Relaxed structures: P63/mmc Zr(0001) on Pmc21 AlGaN2(100) [wurtzite (11-20)]

6 cells of Zr(0001) on 2 of AlGaN2(100), with [1-100] along [010]; the film is strained by +4.8% and −3.0% in the plane and −1.0% along its normal. The learned potential PET-MAD placed the film on the substrate, for up to three pairs of terminations. DFT then relaxed up to 6 Å on each side of the interface, with the rest of the substrate held and the rest of the film rigid, and the same atoms of each slab alone.

The interface (Al24Ga24N48Zr30), relaxed in r2SCAN+rVV10:
126
Lattice="0 5.4351 0 -10.1755 0 0 0 0 43.2" pbc="T T F"
N -6.941 1.844 6.925
N -1.853 1.844 6.925
N -9.486 3.591 6.925
N -4.398 3.591 6.925
Al -5.182 1.993 7.136
Al -0.094 1.993 7.136
Al -7.726 3.441 7.14
Al -2.639 3.441 7.14
Ga -7.622 0.9 8.441
Ga -2.534 0.9 8.441
Ga -10.166 4.534 8.442
Ga -5.078 4.534 8.442
N -9.578 0.937 8.493
N -4.49 0.937 8.493
N -7.035 4.497 8.495
N -1.947 4.497 8.495
Al -10.173 1.819 10.083
N -6.981 1.841 10.059
Al -5.085 1.819 10.083
N -1.893 1.841 10.059
N -9.526 3.593 10.059
Al -7.63 3.615 10.084
N -4.438 3.593 10.059
Al -2.542 3.615 10.084
N -9.587 0.94 11.636
Ga -7.629 0.913 11.633
N -4.5 0.94 11.636
Ga -2.541 0.913 11.633
Ga -10.172 4.521 11.633
N -7.043 4.494 11.637
Ga -5.084 4.521 11.633
N -1.956 4.494 11.637
Al -5.088 1.816 13.202
Al 0 1.816 13.202
N -6.976 1.854 13.202
N -1.889 1.854 13.202
N -9.52 3.581 13.202
Al -7.632 3.619 13.202
N -4.433 3.581 13.202
Al -2.544 3.619 13.202
N -9.595 0.944 14.772
Ga -7.634 0.915 14.772
N -4.507 0.944 14.772
Ga -2.546 0.915 14.772
N -7.051 4.491 14.772
Ga -5.09 4.52 14.772
N -1.963 4.491 14.772
Ga -0.002 4.52 14.772
Al -5.088 1.816 16.343
Al 0 1.816 16.343
N -6.976 1.854 16.343
N -1.889 1.854 16.343
N -9.52 3.581 16.343
Al -7.632 3.619 16.343
N -4.433 3.581 16.343
Al -2.544 3.619 16.343
N -9.595 0.944 17.914
Ga -7.634 0.915 17.914
N -4.507 0.944 17.914
Ga -2.546 0.915 17.914
N -7.051 4.491 17.914
Ga -5.09 4.52 17.914
N -1.963 4.491 17.914
Ga -0.002 4.52 17.914
Al -2.558 3.62 19.449
N -6.978 1.836 19.495
Al -5.09 1.808 19.5
Al 0.001 1.818 19.491
N -1.893 1.864 19.464
N -9.508 3.58 19.475
Al -7.623 3.611 19.513
N -4.452 3.583 19.486
Ga -2.559 0.926 21.024
Ga -10.159 4.523 21.033
N -1.933 4.538 20.95
N -9.584 0.94 21.065
Ga -7.638 0.895 21.061
N -4.518 0.93 21.084
N -7.069 4.461 21.14
Ga -5.116 4.516 21.069
N -1.851 1.921 22.518
N -4.389 3.528 22.546
Al -2.508 3.651 22.455
N -7.001 1.814 22.645
N -9.556 3.58 22.616
Al -10.153 1.792 22.662
Al -5.106 1.789 22.693
Al -7.662 3.591 22.767
N -2.15 4.69 23.981
Ga -7.623 0.831 24.196
Ga -2.486 1.22 24.17
Ga -4.297 4.381 24.25
Ga -0.158 4.436 24.169
N -9.655 0.93 24.29
N -4.531 0.998 24.303
N -7.307 4.305 24.527
Zr -7.304 2.82 26.104
Zr -0.569 2.201 26.191
Zr -2.165 4.779 26.195
Zr -5.762 5.403 26.164
Zr -3.897 2.291 26.288
Zr -9.012 5.223 26.355
Zr -3.909 0.34 28.7
Zr -9.087 3.051 28.704
Zr -5.604 3.154 28.69
Zr -0.603 0.391 28.777
Zr -7.259 0.453 28.764
Zr -2.215 3.078 28.802
Zr -7.323 2.384 31.282
Zr -3.931 2.384 31.282
Zr -0.539 2.384 31.282
Zr -9.019 5.101 31.282
Zr -5.627 5.101 31.282
Zr -2.235 5.101 31.282
Zr -7.324 0.469 33.876
Zr -3.932 0.469 33.876
Zr -0.54 0.469 33.876
Zr -9.02 3.186 33.876
Zr -5.628 3.186 33.876
Zr -2.236 3.186 33.876
Zr -7.335 2.42 36.281
Zr -3.943 2.42 36.281
Zr -0.551 2.42 36.281
Zr -9.031 5.137 36.281
Zr -5.639 5.137 36.281
Zr -2.247 5.137 36.281

The strained slab of P63/mmc Zr(0001) alone (Zr30), relaxed in r2SCAN+rVV10:
30
Lattice="0 5.4351 0 -10.1755 0 0 0 0 23.04" pbc="T T F"
Zr -7.315 2.276 6.531
Zr -3.933 2.276 6.532
Zr -0.535 2.266 6.532
Zr -9.02 5 6.532
Zr -5.621 4.992 6.532
Zr -2.225 5.003 6.531
Zr -7.324 0.32 8.922
Zr -3.931 0.32 8.922
Zr -0.54 0.319 8.921
Zr -9.019 3.04 8.918
Zr -5.627 3.04 8.918
Zr -2.236 3.041 8.92
Zr -7.321 2.28 11.522
Zr -3.929 2.28 11.522
Zr -0.537 2.28 11.522
Zr -9.017 4.997 11.522
Zr -5.625 4.997 11.522
Zr -2.233 4.997 11.522
Zr -7.321 0.364 14.116
Zr -3.929 0.364 14.116
Zr -0.538 0.364 14.116
Zr -9.017 3.082 14.116
Zr -5.625 3.082 14.116
Zr -2.233 3.082 14.116
Zr -7.333 2.316 16.521
Zr -3.941 2.316 16.521
Zr -0.549 2.316 16.521
Zr -9.029 5.033 16.521
Zr -5.637 5.033 16.521
Zr -2.245 5.033 16.521

The interface (Al24Ga24N48Zr30), relaxed in r2SCAN+rVV10:
126
Lattice="0 5.4351 0 -10.1755 0 0 0 0 43.2" pbc="T T F"
N -9.56 0.947 6.919
N -4.472 0.947 6.919
N -7.017 4.485 6.919
N -1.93 4.485 6.919
Ga -7.752 0.736 7.099
Ga -2.664 0.736 7.099
Ga -5.208 4.695 7.098
Ga -0.12 4.695 7.098
Al -10.172 1.836 8.427
Al -5.084 1.836 8.427
Al -7.631 3.597 8.425
Al -2.543 3.597 8.425
N -6.972 1.845 8.451
N -1.884 1.845 8.451
N -9.519 3.588 8.452
N -4.431 3.588 8.452
N -9.597 0.953 10.029
N -4.509 0.953 10.029
N -7.054 4.481 10.028
N -1.966 4.481 10.028
Ga -7.635 0.906 10.052
Ga -2.547 0.906 10.052
Ga -5.092 4.528 10.052
Ga -0.004 4.528 10.052
N -6.981 1.85 11.602
Al -5.09 1.818 11.603
N -1.894 1.85 11.602
Al -0.002 1.818 11.603
N -9.526 3.585 11.602
Al -7.634 3.617 11.603
N -4.438 3.585 11.602
Al -2.546 3.617 11.603
N -9.595 0.944 13.171
Ga -7.634 0.915 13.171
N -4.507 0.944 13.171
Ga -2.546 0.915 13.171
N -7.051 4.491 13.171
Ga -5.09 4.52 13.171
N -1.963 4.491 13.171
Ga -0.002 4.52 13.171
Al -5.088 1.816 14.742
Al 0 1.816 14.742
N -6.976 1.854 14.742
N -1.889 1.854 14.742
N -9.52 3.581 14.742
Al -7.632 3.619 14.742
N -4.433 3.581 14.742
Al -2.544 3.619 14.742
N -9.595 0.944 16.312
Ga -7.634 0.915 16.312
N -4.507 0.944 16.312
Ga -2.546 0.915 16.312
N -7.051 4.491 16.312
Ga -5.09 4.52 16.312
N -1.963 4.491 16.312
Ga -0.002 4.52 16.312
Al -5.088 1.816 17.883
Al 0 1.816 17.883
N -6.976 1.854 17.883
N -1.889 1.854 17.883
N -9.52 3.581 17.883
Al -7.632 3.619 17.883
N -4.433 3.581 17.883
Al -2.544 3.619 17.883
N -9.587 0.942 19.445
N -4.503 0.936 19.446
N -1.958 4.503 19.437
Ga -7.631 0.91 19.457
Ga -2.543 0.92 19.453
N -7.043 4.489 19.452
Ga -5.085 4.514 19.467
Ga 0.001 4.523 19.457
Al -10.168 1.826 21.006
N -6.976 1.837 21.041
Al -5.088 1.802 21.013
N -1.883 1.871 21.013
N -9.514 3.593 21.035
Al -7.625 3.607 21.012
Al -2.542 3.63 20.996
N -4.433 3.571 21.053
N -1.935 4.559 22.512
N -9.567 0.948 22.559
Ga -7.611 0.9 22.633
N -4.496 0.898 22.552
Ga -2.542 0.963 22.61
Ga -10.157 4.534 22.625
N -7.034 4.471 22.583
Ga -5.077 4.475 22.671
Al -5.02 1.728 24.13
Al -0.037 1.819 24.102
Al -7.659 3.548 24.094
Al -2.487 3.745 24.068
N -1.908 1.917 24.163
N -9.556 3.61 24.237
N -6.945 1.791 24.253
N -4.409 3.561 24.314
Zr -7.851 0.369 26.037
Zr -2.939 2.241 26.223
Zr -4.168 5.021 26.245
Zr -0.964 5.377 26.224
Zr -6.16 2.873 26.366
Zr -9.313 3.002 26.477
Zr -6.024 0.525 28.638
Zr -1.13 3.246 28.669
Zr -9.464 0.444 28.751
Zr -2.672 0.508 28.845
Zr -4.36 3.214 28.837
Zr -7.619 3.262 28.943
Zr -9.431 2.55 31.33
Zr -6.04 2.55 31.33
Zr -2.648 2.55 31.33
Zr -7.736 5.268 31.33
Zr -4.344 5.268 31.33
Zr -0.952 5.268 31.33
Zr -9.432 0.635 33.924
Zr -6.04 0.635 33.924
Zr -2.648 0.635 33.924
Zr -7.736 3.353 33.924
Zr -4.344 3.353 33.924
Zr -0.953 3.353 33.924
Zr -9.444 2.586 36.328
Zr -6.052 2.586 36.328
Zr -2.66 2.586 36.328
Zr -7.748 5.304 36.328
Zr -4.356 5.304 36.328
Zr -0.964 5.304 36.328
